Relaxed structures from a DFT study of interstitial Li at the extrinsic stacking fault on (0001) in GaN (P63mc)

They can include metastable forms and reference structures, such as a clean host or a free molecule. Learned potentials proposed many of the starting structures, and made any amorphous part.

A guest at one site (Ga132LiN132, charge +1), relaxed in r2SCAN:
265
Lattice="9.551 -5.5143 0 0 11.0286 0 0 0 28.5262" pbc="T T T"
Ga 4.776 -2.757 0.001
Ga 7.96 -2.757 0.001
Ga 0 0 0.001
Ga 3.184 0 0.001
Ga 6.368 0 0.001
Ga 1.592 2.757 0.001
Ga 4.776 2.757 0.001
Ga 7.96 2.757 0.001
Ga 0 5.515 0.001
Ga 3.184 5.514 0.001
Ga 6.368 5.514 0.001
Ga 1.592 8.272 0.001
N 4.776 -2.757 1.953
N 7.96 -2.757 1.953
N 0 0 1.953
N 3.184 0 1.953
N 6.368 0 1.953
N 1.592 2.757 1.953
N 4.776 2.757 1.953
N 7.96 2.758 1.953
N 0 5.515 1.953
N 3.184 5.514 1.953
N 6.368 5.514 1.953
N 1.592 8.272 1.953
Ga 6.368 -3.676 2.589
Ga 1.592 -0.919 2.589
Ga 4.776 -0.919 2.588
Ga 7.96 -0.919 2.588
Ga 0 1.838 2.589
Ga 3.184 1.838 2.589
Ga 6.368 1.838 2.588
Ga 1.592 4.595 2.588
Ga 4.776 4.595 2.588
Ga 7.96 4.595 2.589
Ga 0 7.353 2.589
Ga 3.184 7.353 2.588
N 6.369 -3.677 4.543
N 1.592 -0.919 4.544
N 4.775 -0.919 4.542
N 7.96 -0.92 4.542
N 0 1.838 4.544
N 3.183 1.838 4.543
N 6.368 1.839 4.542
N 1.592 4.595 4.542
N 4.777 4.596 4.542
N 7.96 4.596 4.544
N 0 7.353 4.543
N 3.184 7.353 4.542
Ga 4.776 -2.757 5.173
Ga 7.96 -2.757 5.176
Ga 0 0 5.177
Ga 3.184 0 5.176
Ga 6.368 0 5.173
Ga 1.592 2.757 5.176
Ga 4.776 2.757 5.173
Ga 7.959 2.758 5.176
Ga 0 5.515 5.173
Ga 3.184 5.514 5.173
Ga 6.368 5.514 5.176
Ga 1.592 8.272 5.176
N 4.777 -2.758 7.129
N 7.961 -2.757 7.135
N 0 0 7.135
N 3.184 -0.001 7.135
N 6.368 0 7.129
N 1.591 2.757 7.135
N 4.775 2.757 7.129
N 7.959 2.758 7.135
N 0 5.516 7.129
N 3.184 5.514 7.129
N 6.368 5.513 7.135
N 1.593 8.272 7.135
Ga 6.368 -3.676 7.761
Ga 1.591 -0.918 7.765
Ga 4.778 -0.921 7.759
Ga 7.96 -0.916 7.759
Ga 0 1.837 7.765
Ga 3.184 1.838 7.761
Ga 6.365 1.837 7.759
Ga 1.592 4.598 7.759
Ga 4.774 4.594 7.759
Ga 7.961 4.596 7.765
Ga 0 7.352 7.761
Ga 3.187 7.352 7.759
N 6.369 -3.677 9.721
N 1.591 -0.918 9.73
N 4.781 -0.923 9.718
N 7.961 -0.913 9.718
N 0.001 1.836 9.73
N 3.183 1.838 9.721
N 6.362 1.836 9.718
N 1.591 4.601 9.718
N 4.772 4.592 9.718
N 7.961 4.596 9.73
N 0.001 7.354 9.721
N 3.19 7.351 9.718
Ga 7.958 -2.748 10.337
Ga 3.193 -0.003 10.337
Ga 6.368 0 10.35
Ga 1.594 2.767 10.337
Ga 7.952 2.751 10.337
Ga 3.184 5.514 10.35
Ga 6.359 5.511 10.337
Ga 1.6 8.265 10.337
Ga 4.778 -2.758 10.352
Ga 0 0 10.357
Ga 4.774 2.756 10.352
Ga 0 5.517 10.352
N 4.776 -2.757 12.314
N 7.954 -2.735 12.302
N 0 0 12.349
N 3.206 -0.006 12.302
N 6.368 0 12.312
N 7.943 2.742 12.302
N 1.598 2.779 12.302
N 4.776 2.757 12.314
N 0 5.515 12.314
N 3.184 5.514 12.312
N 6.346 5.508 12.302
N 1.609 8.256 12.302
Ga 7.886 -4.553 12.892
Ga 1.666 0.962 12.892
Ga 0 9.106 12.892
Ga 3.189 -1.841 12.953
Ga 6.359 -1.828 12.955
Ga 4.789 0.922 12.955
Ga 7.956 0.906 12.955
Ga 0 3.682 12.953
Ga 3.193 3.686 12.955
Ga 6.363 3.673 12.953
Ga 1.596 6.421 12.955
Ga 4.763 6.436 12.955
Li 0 0 14.26
N 7.989 -4.612 14.901
N 3.209 -1.852 14.91
N 6.381 -1.844 14.91
N 1.563 0.902 14.901
N 4.765 0.911 14.91
N 7.958 0.933 14.91
N 0 3.705 14.91
N 3.171 3.671 14.91
N 6.343 3.662 14.91
N 1.594 6.448 14.91
N 4.787 6.425 14.91
N 0 9.225 14.901
Ga 6.375 -3.681 15.559
Ga 1.668 -0.963 15.622
Ga 4.794 -0.924 15.564
Ga 7.955 -0.901 15.564
Ga 3.176 1.834 15.559
Ga 6.354 1.825 15.564
Ga 0 1.926 15.622
Ga 1.597 4.613 15.564
Ga 4.758 4.59 15.564
Ga 7.884 4.552 15.622
Ga 3.198 7.34 15.564
Ga 0 7.361 15.559
N 6.373 -3.679 17.505
N 1.599 -0.923 17.536
N 4.778 -0.92 17.51
N 7.96 -0.916 17.51
N 0 1.846 17.536
N 3.178 1.835 17.505
N 6.365 1.837 17.51
N 1.592 4.598 17.51
N 4.773 4.594 17.51
N 7.952 4.591 17.536
N 0 7.359 17.505
N 3.187 7.351 17.51
Ga 4.778 -2.758 18.163
Ga 7.95 -2.748 18.177
Ga 0 0 18.171
Ga 3.196 0.004 18.177
Ga 6.368 0 18.168
Ga 7.956 2.745 18.177
Ga 1.601 2.766 18.177
Ga 4.774 2.756 18.163
Ga 0 5.517 18.163
Ga 3.184 5.514 18.168
Ga 6.356 5.518 18.177
Ga 1.595 8.259 18.177
N 4.777 -2.758 20.106
N 7.958 -2.756 20.114
N 0 0 20.11
N 3.186 0.001 20.114
N 6.368 0 20.109
N 1.594 2.759 20.114
N 4.775 2.757 20.106
N 7.959 2.755 20.114
N 0 5.516 20.106
N 3.184 5.514 20.109
N 6.366 5.515 20.114
N 1.592 8.269 20.114
Ga 6.366 -3.675 20.764
Ga 1.593 -0.919 20.761
Ga 4.778 -0.921 20.761
Ga 7.96 -0.916 20.761
Ga 0 1.839 20.761
Ga 3.186 1.839 20.764
Ga 6.365 1.837 20.761
Ga 1.592 4.598 20.761
Ga 4.774 4.594 20.761
Ga 7.959 4.595 20.76
Ga 0 7.351 20.764
Ga 3.187 7.351 20.761
N 6.367 -3.676 22.705
N 1.592 -0.919 22.703
N 4.776 -0.92 22.704
N 7.96 -0.918 22.704
N 0 1.838 22.703
N 3.184 1.838 22.705
N 6.367 1.838 22.704
N 1.592 4.596 22.704
N 4.775 4.595 22.704
N 7.96 4.595 22.703
N 0 7.352 22.705
N 3.185 7.352 22.704
Ga 4.776 -2.757 23.352
Ga 7.96 -2.757 23.351
Ga 0 0 23.35
Ga 3.184 0 23.351
Ga 6.368 0 23.351
Ga 1.592 2.758 23.351
Ga 4.776 2.757 23.352
Ga 7.959 2.757 23.351
Ga 0 5.514 23.352
Ga 3.184 5.514 23.351
Ga 6.367 5.514 23.351
Ga 1.593 8.271 23.351
N 4.776 -2.757 25.297
N 7.96 -2.757 25.296
N 0 0 25.296
N 3.184 0 25.296
N 6.368 0 25.297
N 1.592 2.757 25.296
N 4.776 2.757 25.297
N 7.959 2.757 25.296
N 0 5.514 25.297
N 3.184 5.514 25.297
N 6.368 5.514 25.296
N 1.592 8.271 25.296
Ga 6.368 -3.676 25.939
Ga 1.592 -0.919 25.939
Ga 4.776 -0.919 25.94
Ga 7.96 -0.919 25.94
Ga 0 1.838 25.939
Ga 3.184 1.838 25.939
Ga 6.368 1.838 25.94
Ga 1.592 4.595 25.94
Ga 4.776 4.595 25.94
Ga 7.96 4.595 25.939
Ga 0 7.353 25.939
Ga 3.184 7.352 25.94
N 6.368 -3.676 27.888
N 1.592 -0.919 27.888
N 4.776 -0.919 27.888
N 7.96 -0.919 27.888
N 0 1.838 27.888
N 3.184 1.838 27.888
N 6.368 1.838 27.888
N 1.592 4.595 27.888
N 4.776 4.595 27.888
N 7.96 4.595 27.888
N 0 7.353 27.888
N 3.184 7.353 27.888

A guest at one site (Ga132LiN132, charge +1), relaxed in r2SCAN:
265
Lattice="9.551 -5.5143 0 0 11.0286 0 0 0 28.5262" pbc="T T T"
N 4.779 -2.759 1.948
N 7.963 -2.759 1.948
N 0.004 -0.002 1.948
N 3.187 -0.002 1.948
N 6.371 -0.002 1.948
N 1.596 2.755 1.948
N 4.779 2.755 1.948
N 7.963 2.755 1.948
N 0.004 5.512 1.948
N 3.187 5.512 1.948
N 6.371 5.512 1.948
N 1.596 8.27 1.948
Ga 6.372 -3.678 2.583
Ga 1.596 -0.921 2.584
Ga 4.779 -0.921 2.584
Ga 7.963 -0.921 2.584
Ga 0.004 1.836 2.585
Ga 3.187 1.836 2.585
Ga 6.371 1.836 2.584
Ga 1.596 4.593 2.585
Ga 4.779 4.593 2.584
Ga 7.963 4.593 2.583
Ga 0.004 7.35 2.583
Ga 3.187 7.35 2.583
N 6.372 -3.678 4.538
N 1.596 -0.92 4.539
N 4.779 -0.92 4.538
N 7.964 -0.921 4.539
N 0.004 1.837 4.539
N 3.187 1.836 4.539
N 6.371 1.837 4.538
N 1.596 4.593 4.539
N 4.778 4.593 4.539
N 7.963 4.594 4.538
N 0.004 7.35 4.538
N 3.187 7.35 4.538
Ga 4.779 -2.759 5.169
Ga 7.963 -2.759 5.172
Ga 0.003 -0.001 5.172
Ga 3.187 -0.001 5.172
Ga 6.371 -0.002 5.169
Ga 1.595 2.755 5.172
Ga 4.779 2.755 5.172
Ga 7.963 2.755 5.169
Ga 0.004 5.512 5.172
Ga 3.187 5.512 5.172
Ga 6.371 5.512 5.169
Ga 1.595 8.27 5.169
N 4.779 -2.759 7.125
N 7.963 -2.76 7.13
N 0.003 -0.001 7.13
N 3.188 -0.001 7.13
N 6.372 -0.002 7.125
N 1.595 2.755 7.131
N 4.779 2.754 7.13
N 7.963 2.755 7.125
N 0.005 5.513 7.13
N 3.186 5.513 7.13
N 6.37 5.512 7.125
N 1.595 8.271 7.125
Ga 1.595 -0.921 7.756
Ga 4.782 -0.922 7.754
Ga 7.962 -0.921 7.756
Ga 0.004 1.837 7.76
Ga 3.186 1.837 7.76
Ga 6.373 1.835 7.754
Ga 1.595 4.593 7.76
Ga 4.779 4.594 7.756
Ga 7.96 4.593 7.755
Ga 6.369 7.349 7.755
Ga 0.004 7.354 7.755
Ga 3.187 7.354 7.754
N 1.595 -0.919 9.717
N 4.785 -0.923 9.713
N 7.964 -0.921 9.717
N 0.005 1.837 9.725
N 3.186 1.837 9.725
N 6.375 1.833 9.713
N 1.595 4.592 9.725
N 4.778 4.593 9.717
N 7.957 4.592 9.713
N 6.366 7.347 9.713
N 0.005 7.357 9.713
N 3.186 7.357 9.713
Ga 4.779 -2.759 10.345
Ga 7.953 -2.762 10.333
Ga 3.194 -0.008 10.333
Ga 6.373 -0.003 10.347
Ga 4.788 2.752 10.333
Ga 7.963 2.755 10.345
Ga 0.001 5.522 10.333
Ga 3.189 5.522 10.333
Ga 6.369 5.511 10.347
Ga 9.547 5.506 10.333
Ga 1.595 8.272 10.347
Ga 1.595 2.755 10.352
N 4.779 -2.759 12.307
N 7.941 -2.765 12.297
N 3.203 -0.017 12.297
N 6.371 -0.002 12.31
N 9.549 0.02 12.297
N 4.8 2.749 12.297
N 1.595 2.756 12.345
N 7.963 2.756 12.307
N 3.192 5.535 12.297
N 6.37 5.512 12.31
N 9.538 5.497 12.297
N 1.595 8.27 12.31
Ga 9.481 -1.797 12.888
Ga 1.595 0.833 12.888
Ga 4.783 0.915 12.948
Ga 3.26 3.717 12.887
Ga 1.595 6.437 12.948
Ga 7.957 6.429 12.948
Ga 6.357 -1.837 12.95
Ga 7.953 0.927 12.95
Ga 6.384 3.677 12.95
Ga 4.788 6.442 12.95
Ga -0.001 9.176 12.95
Ga 3.191 9.176 12.95
Li 1.595 2.756 14.255
N 3.189 -1.826 14.905
N 6.382 -1.848 14.905
N 4.803 0.903 14.905
N 7.976 0.912 14.905
N 1.595 0.952 14.896
N 0.033 3.657 14.896
N 3.157 3.658 14.896
N 6.359 3.666 14.905
N 4.766 6.426 14.905
N 7.938 6.418 14.906
N 1.595 6.46 14.906
N 0.002 9.203 14.905
Ga 9.478 -3.722 15.617
Ga 1.595 -0.912 15.554
Ga 4.792 -0.934 15.559
Ga 7.97 -0.925 15.554
Ga 3.263 1.793 15.617
Ga 6.388 1.831 15.559
Ga 9.55 1.854 15.559
Ga 4.771 4.589 15.554
Ga 7.949 4.581 15.559
Ga 1.595 4.681 15.617
Ga 6.353 7.345 15.559
Ga 3.191 7.369 15.559
N 9.547 -3.682 17.531
N 1.595 -0.914 17.501
N 4.781 -0.922 17.506
N 7.968 -0.924 17.5
N 3.194 1.832 17.531
N 6.373 1.835 17.506
N 1.595 4.602 17.531
N 4.773 4.59 17.501
N 7.96 4.592 17.506
N 6.368 7.349 17.506
N 0.003 7.354 17.506
N 3.187 7.354 17.506
Ga 4.779 -2.759 18.163
Ga 7.95 -2.755 18.172
Ga 3.19 -0.014 18.172
Ga 6.373 -0.003 18.158
Ga 9.545 0.007 18.172
Ga 1.595 2.755 18.167
Ga 4.791 2.759 18.172
Ga 7.962 2.756 18.163
Ga 3.196 5.521 18.172
Ga 6.368 5.511 18.158
Ga 1.595 8.272 18.158
Ga 0 11.015 18.172
N 4.779 -2.759 20.105
N 7.96 -2.758 20.11
N 3.187 -0.004 20.11
N 6.372 -0.002 20.102
N 1.595 2.755 20.105
N 4.781 2.756 20.11
N 7.963 2.755 20.105
N 0.002 5.514 20.11
N 3.189 5.514 20.11
N 6.37 5.512 20.102
N 1.595 8.271 20.102
N 0.003 11.025 20.11
Ga 4.782 -0.922 20.756
Ga 7.961 -0.92 20.759
Ga 0.003 1.836 20.756
Ga 3.188 1.836 20.756
Ga 6.373 1.835 20.756
Ga 1.595 4.594 20.756
Ga 4.781 4.594 20.759
Ga 7.96 4.593 20.756
Ga 6.369 7.349 20.756
Ga 0.004 7.353 20.756
Ga 3.187 7.353 20.756
Ga 1.595 10.106 20.759
N 6.371 -3.679 22.699
N 1.596 -0.921 22.701
N 4.78 -0.921 22.699
N 7.963 -0.921 22.701
N 0.004 1.836 22.698
N 3.187 1.836 22.698
N 6.371 1.836 22.699
N 1.596 4.593 22.698
N 4.779 4.594 22.701
N 7.962 4.593 22.699
N 0.004 7.351 22.699
N 3.187 7.351 22.699
Ga 4.779 -2.759 23.346
Ga 7.963 -2.759 23.346
Ga 0.003 -0.002 23.346
Ga 3.188 -0.002 23.346
Ga 6.371 -0.002 23.347
Ga 1.596 2.755 23.346
Ga 4.779 2.755 23.346
Ga 7.963 2.755 23.346
Ga 0.004 5.513 23.346
Ga 3.187 5.513 23.346
Ga 6.371 5.512 23.347
Ga 1.596 8.27 23.347
N 4.779 -2.759 25.292
N 7.963 -2.759 25.291
N 0.004 -0.002 25.291
N 3.188 -0.002 25.291
N 6.371 -0.002 25.293
N 1.596 2.755 25.291
N 4.779 2.755 25.291
N 7.963 2.755 25.292
N 0.004 5.513 25.291
N 3.187 5.513 25.291
N 6.371 5.512 25.292
N 1.596 8.27 25.292
Ga 6.371 -3.678 25.935
Ga 1.596 -0.921 25.935
Ga 4.779 -0.921 25.935
Ga 7.963 -0.921 25.935
Ga 0.004 1.836 25.935
Ga 3.188 1.836 25.935
Ga 6.371 1.836 25.935
Ga 1.596 4.593 25.935
Ga 4.779 4.593 25.935
Ga 7.963 4.593 25.935
Ga 0.004 7.35 25.935
Ga 3.188 7.35 25.935
N 6.372 -3.678 27.884
N 1.596 -0.921 27.883
N 4.78 -0.921 27.884
N 7.963 -0.921 27.883
N 0.004 1.836 27.883
N 3.188 1.836 27.883
N 6.371 1.836 27.884
N 1.596 4.593 27.883
N 4.779 4.593 27.883
N 7.963 4.593 27.884
N 0.004 7.35 27.884
N 3.188 7.35 27.884
Ga 4.78 -2.759 28.523
Ga 7.963 -2.759 28.523
Ga 0.004 -0.002 28.523
Ga 3.188 -0.002 28.523
Ga 6.372 -0.002 28.523
Ga 1.596 2.755 28.523
Ga 4.779 2.755 28.523
Ga 7.963 2.755 28.523
Ga 0.004 5.512 28.523
Ga 3.188 5.512 28.523
Ga 6.371 5.512 28.523
Ga 1.596 8.269 28.523

A guest at one site (Ga132LiN132, charge +1), relaxed in r2SCAN:
265
Lattice="9.551 -5.5143 0 0 11.0286 0 0 0 28.5262" pbc="T T T"
Ga 4.776 -2.754 0.001
Ga 7.96 -2.754 0.002
Ga 0 0.003 0.001
Ga 3.184 0.003 0.001
Ga 6.368 0.003 0.001
Ga 1.592 2.76 0.001
Ga 4.776 2.76 0.002
Ga 7.96 2.76 0.001
Ga 0.001 5.517 0.001
Ga 3.184 5.517 0.001
Ga 6.368 5.517 0.001
Ga 1.592 8.275 0.002
N 4.776 -2.754 1.95
N 7.96 -2.754 1.95
N 0 0.003 1.949
N 3.184 0.003 1.949
N 6.368 0.003 1.95
N 1.592 2.76 1.949
N 4.776 2.76 1.95
N 7.96 2.76 1.95
N 0 5.517 1.95
N 3.184 5.517 1.95
N 6.368 5.517 1.95
N 1.592 8.275 1.95
Ga 6.368 -3.673 2.589
Ga 1.592 -0.916 2.589
Ga 4.776 -0.916 2.589
Ga 7.96 -0.916 2.589
Ga 0.001 1.841 2.589
Ga 3.184 1.841 2.589
Ga 6.368 1.841 2.589
Ga 1.592 4.598 2.589
Ga 4.776 4.598 2.589
Ga 7.96 4.598 2.589
Ga 0 7.356 2.589
Ga 3.184 7.356 2.589
N 6.368 -3.673 4.54
N 1.592 -0.916 4.54
N 4.776 -0.916 4.54
N 7.96 -0.916 4.54
N 0.001 1.841 4.54
N 3.184 1.841 4.54
N 6.368 1.841 4.54
N 1.592 4.598 4.54
N 4.776 4.598 4.54
N 7.96 4.598 4.54
N 0.001 7.356 4.54
N 3.184 7.356 4.54
Ga 4.776 -2.754 5.176
Ga 7.96 -2.754 5.176
Ga 0.001 0.003 5.176
Ga 3.184 0.003 5.176
Ga 6.368 0.003 5.176
Ga 1.592 2.76 5.176
Ga 4.776 2.76 5.176
Ga 7.96 2.76 5.176
Ga 0.001 5.517 5.176
Ga 3.184 5.517 5.176
Ga 6.368 5.517 5.176
Ga 1.592 8.275 5.176
N 4.776 -2.754 7.13
N 7.96 -2.754 7.13
N 0.001 0.003 7.131
N 3.184 0.003 7.131
N 6.368 0.003 7.13
N 1.592 2.76 7.131
N 4.775 2.76 7.13
N 7.959 2.761 7.13
N 0.001 5.518 7.13
N 3.184 5.518 7.13
N 6.368 5.517 7.13
N 1.592 8.275 7.13
Ga 6.368 -3.673 7.761
Ga 1.592 -0.915 7.763
Ga 4.776 -0.916 7.763
Ga 7.96 -0.916 7.761
Ga 0.001 1.841 7.763
Ga 3.184 1.841 7.763
Ga 6.368 1.841 7.761
Ga 1.592 4.598 7.763
Ga 4.776 4.598 7.761
Ga 7.96 4.599 7.763
Ga 0.001 7.356 7.761
Ga 3.184 7.356 7.761
N 6.369 -3.674 9.718
N 1.592 -0.915 9.722
N 4.775 -0.915 9.721
N 7.961 -0.916 9.718
N 0.001 1.841 9.722
N 3.184 1.841 9.722
N 6.367 1.841 9.718
N 1.592 4.597 9.721
N 4.775 4.598 9.718
N 7.961 4.599 9.721
N 0 7.357 9.718
N 3.185 7.357 9.718
Ga 4.778 -2.755 10.345
Ga 7.959 -2.753 10.346
Ga 0.002 0.004 10.35
Ga 3.183 0.004 10.35
Ga 6.37 0.002 10.345
Ga 1.592 2.759 10.35
Ga 4.777 2.761 10.346
Ga 7.958 2.76 10.345
Ga 0.001 5.52 10.345
Ga 3.184 5.52 10.345
Ga 6.366 5.516 10.345
Ga 1.592 8.274 10.346
N 4.781 -2.756 12.306
N 7.961 -2.754 12.309
N 0.002 0.004 12.318
N 3.183 0.004 12.318
N 6.372 0 12.306
N 1.592 2.759 12.318
N 4.775 2.76 12.309
N 7.955 2.759 12.306
N 0.001 5.523 12.306
N 3.183 5.523 12.306
N 6.364 5.514 12.306
N 1.592 8.276 12.309
Ga 3.191 -1.841 12.929
Ga 6.37 -1.836 12.943
Ga 9.55 -1.825 12.929
Ga 1.592 0.922 12.948
Ga 4.785 0.92 12.929
Ga 7.96 0.922 12.941
Ga 3.186 3.689 12.929
Ga 6.366 3.679 12.943
Ga 9.545 3.673 12.929
Ga 1.592 6.439 12.943
Ga 4.776 6.437 12.941
Ga 7.951 6.434 12.929
N 6.368 -1.835 14.905
N 9.546 -1.813 14.893
N 1.592 0.923 14.941
N 4.798 0.917 14.893
N 7.96 0.923 14.902
N 3.19 3.701 14.893
N 6.368 3.68 14.905
N 9.536 3.664 14.893
N 1.592 6.437 14.905
N 4.776 6.437 14.902
N 7.938 6.431 14.893
N 3.2 9.178 14.893
Ga 6.354 -3.67 15.545
Ga 9.478 -3.63 15.483
Ga 4.78 -0.918 15.543
Ga 7.95 -0.905 15.545
Ga 6.381 1.844 15.545
Ga 9.547 1.829 15.545
Ga 3.257 1.884 15.483
Ga 1.592 4.604 15.543
Ga 4.785 4.609 15.545
Ga 7.955 4.596 15.543
Ga 3.188 7.343 15.545
Ga 1.592 10.028 15.483
Li 1.592 0.922 16.852
N 6.379 -3.682 17.5
N 1.592 -0.881 17.492
N 4.799 -0.929 17.5
N 7.973 -0.921 17.5
N 0.03 1.824 17.492
N 3.154 1.824 17.492
N 6.356 1.832 17.5
N 9.549 1.856 17.5
N 1.592 4.626 17.5
N 4.762 4.593 17.5
N 7.936 4.585 17.5
N 3.186 7.37 17.5
Ga 7.967 -2.758 18.149
Ga 4.768 2.756 18.149
Ga 1.592 8.284 18.149
Ga 4.79 -2.765 18.156
Ga 3.259 -0.04 18.216
Ga 6.385 -0.003 18.156
Ga 9.549 0.022 18.156
Ga 7.945 2.749 18.156
Ga 1.592 2.848 18.216
Ga 3.187 5.536 18.156
Ga 6.35 5.511 18.156
Ga 9.476 5.474 18.216
N 4.78 -2.755 20.1
N 7.966 -2.757 20.094
N 3.192 -0.001 20.128
N 6.371 0 20.1
N 1.592 2.77 20.128
N 4.77 2.757 20.094
N 7.955 2.759 20.1
N 0.002 5.522 20.1
N 3.183 5.522 20.1
N 6.365 5.514 20.1
N 9.543 5.513 20.128
N 1.592 8.282 20.094
Ga 6.371 -3.676 20.751
Ga 9.547 -3.67 20.767
Ga 4.792 -0.925 20.77
Ga 7.964 -0.916 20.751
Ga 3.189 1.844 20.767
Ga 6.365 1.838 20.751
Ga 9.55 1.846 20.751
Ga 1.592 4.617 20.77
Ga 4.771 4.598 20.751
Ga 7.944 4.589 20.77
Ga 3.186 7.36 20.751
Ga 1.592 10.107 20.767
N 6.369 -3.674 22.695
N 1.592 -0.916 22.703
N 4.779 -0.918 22.705
N 7.961 -0.917 22.695
N 0 1.841 22.703
N 3.184 1.841 22.703
N 6.366 1.841 22.695
N 1.592 4.602 22.705
N 4.774 4.597 22.695
N 7.957 4.597 22.705
N 0.001 7.357 22.695
N 3.184 7.357 22.695
Ga 4.777 -2.757 23.349
Ga 7.958 -2.753 23.35
Ga 6.371 0.004 23.349
Ga 9.55 0.006 23.349
Ga 4.777 2.761 23.35
Ga 7.958 2.757 23.349
Ga 3.186 5.52 23.349
Ga 6.365 5.518 23.349
Ga 1.592 8.273 23.35
Ga 9.55 -5.512 23.352
Ga 3.186 0.002 23.352
Ga 1.592 2.762 23.352
N 4.776 -2.755 25.292
N 7.959 -2.754 25.292
N 0 0.003 25.293
N 3.184 0.003 25.293
N 6.369 0.003 25.292
N 1.592 2.761 25.293
N 4.776 2.76 25.292
N 7.959 2.759 25.292
N 0 5.518 25.292
N 3.185 5.518 25.292
N 6.367 5.518 25.292
N 1.592 8.274 25.292
Ga 6.368 -3.673 25.939
Ga 1.592 -0.916 25.939
Ga 4.777 -0.917 25.938
Ga 7.96 -0.916 25.939
Ga 0 1.841 25.939
Ga 3.184 1.841 25.939
Ga 6.368 1.841 25.939
Ga 1.592 4.599 25.938
Ga 4.776 4.598 25.939
Ga 7.959 4.598 25.938
Ga 0 7.356 25.939
Ga 3.184 7.356 25.939
N 6.368 -3.673 27.885
N 1.592 -0.916 27.884
N 4.776 -0.916 27.884
N 7.96 -0.916 27.885
N 0 1.841 27.884
N 3.184 1.841 27.884
N 6.368 1.841 27.885
N 1.592 4.599 27.884
N 4.776 4.598 27.885
N 7.959 4.598 27.884
N 0 7.356 27.885
N 3.184 7.356 27.885
